Ra2ZrTiO6 (Fm-3m)

This crystal was derived from RaHfO3 (Pm-3m; itself a constructed crystal) by replacing Hf by Ti, then replacing 50% of the Ti by Zr in an ordered pattern.

Method
The geometry is from r2SCAN (our DFT code, 540 eV cutoff) under symmetry constraints. Single-point runs followed with the hybrid HSE06 (VASP). Values from PBEsol (our DFT code) follow a separate relaxation.

Computing times, on virtual CPUs of a shared AMD EPYC server
Method | k-points | One run
r2SCAN (our DFT code) | 6×6×6 | 36 s on 1 CPU
PBEsol (our DFT code) | 6×6×6 | 35 s on 1 CPU
r2SCAN+D3(BJ) (our DFT code) | 6×6×6 | 63 s on 1 CPU
M11-L (VASP) | 6×6×6 | not given
PBE0 (our DFT code) | 3×3×3 | 92 s on 1 CPU
HSE06 (VASP) | 3×3×3 | not given
One run is the wall time to compute the 10-atom cell from scratch, at fixed geometry with those k-points, plus any analysis of its bands, orbitals and charges, which differs between methods.

Spin-orbit coupling is left out of the properties listed below, though the crystal holds Ra. A static permittivity above about 25 can be sensitive to the pseudopotential for Ti. Programs then differ by 10 to 40%, and two that agree can share an error.

Structure
Cubic, Fm-3m (No. 225), with a = 8.286 Å
O 24e (0, 0, 0.243)
Zr 4b (0, 0, 1/2)
Ti 4a (0, 0, 0)
Ra 8c (1/4, 1/4, 1/4)

Zr has 6 O at 2.13 Å; Ti has 6 O at 2.01 Å.

Properties
Property | Method and value
Band gap (eV) | r2SCAN gives 2.78, HSE06 gives 3.84, PBEsol gives 2.39
Formation energy (eV/atom) | r2SCAN gives −3.399, PBEsol gives −3.203
Volume per atom (Å³) | r2SCAN gives 14.22, PBEsol gives 13.95
Mean static permittivity | PBEsol gives 415.4
Bulk modulus (GPa) | PBEsol gives 168

In r2SCAN the gap is direct in this ordered cell; the valence edge is mainly O p; the conduction edge is mainly Ti d and Zr d. In VASP, PBEsol gives a mean static permittivity of 262.0 (while in our DFT code it gives 415.4).

Stability
At 0 K, r2SCAN finds it unstable, with imaginary vibration at the zone centre (down to 67i cm⁻¹), though PBEsol finds no imaginary vibration at the zone centre.